Trigonal TaV3Ge2C2 from first principles

TaV3Ge2C2 was modelled from TaV3Ga2C2 (P3m1; itself a constructed crystal) by replacing Ga by Ge.

The geometry is from r2SCAN (our DFT code, 500 eV cutoff) under symmetry constraints. Values from the hybrid HSE06 (our DFT code) follow a separate relaxation.

Computing times, on virtual CPUs of a shared AMD EPYC server
Method | k-points | One run
r2SCAN (our DFT code) | 14×14×3 | 50 s on 1 CPU
OFR2 (VASP) | 14×14×3 | not given
r2SCAN+SOC (our DFT code) | 14×14×3 | 2.1 min on 1 CPU
HSE06 (our DFT code) | 11×11×3 | 96 s on 4 CPUs
HISS (our DFT code) | 11×11×3 | 64 s on 4 CPUs
One run is the wall time to compute the 8-atom cell from scratch, at fixed geometry with those k-points, plus any analysis of its bands, orbitals and charges, which differs between methods.

The formation energy's elemental references include diamond-cubic C. The resistivity is only the part that phonons cause in a perfect, ordered crystal, by the Boltzmann equation with harmonic phonons and no thermal expansion. In tests, half of 74 compounds measured 1.1 to 2 times r2SCAN's value, or 1.2 to 2.1 times PBEsol's, in part from their defects. A quarter measured more, carbides often several times as much, and a few about a third less than was computed. Spin-orbit coupling is left out, and can matter with Ta: in tests with Ta, W, Re, Ir and Pt, leaving it out put the resistivity 4 to 36% low. The mean over directions is the inverse of the mean conductivity, and is near a polycrystal's value. HSE06 tends to make a metal's bands too wide and its moments too large, so a GGA is often nearer to measurement.

Property | r2SCAN | HSE06
Formation energy (eV/atom) | −0.547 | −0.583
Volume per atom (Å³) | 12.38 | 12.17
Resistivity from phonons at 300 K (mean over directions), in μΩ cm | 35.1 | n/a

It has no band gap in r2SCAN, and the states at the Fermi level are mainly V d. It has none in HSE06 or HISS either. PBEsol in our DFT code disagrees on the resistivity from phonons at 300 K (mean over directions), giving 25.2 μΩ cm.

At 0 K, r2SCAN finds no imaginary vibration in a supercell of 400 atoms.

data_TaV3Ge2C2
_symmetry_space_group_name_H-M 'P3m1'
_symmetry_Int_Tables_number 156
_cell_length_a 3.07
_cell_length_b 3.07
_cell_length_c 12.131
_cell_angle_alpha 90
_cell_angle_beta 90
_cell_angle_gamma 120
loop_
_atom_site_label
_atom_site_fract_x
_atom_site_fract_y
_atom_site_fract_z
C1 0.6667 0.3333 0.4155
C2 0.6667 0.3333 0.8995
V1 0 0 0.33
V2 0.3333 0.6667 0.5012
V3 0.3333 0.6667 0.8156
Ge1 0 0 0.6584
Ge2 0.3333 0.6667 0.1744
Ta1 0 0 0.0022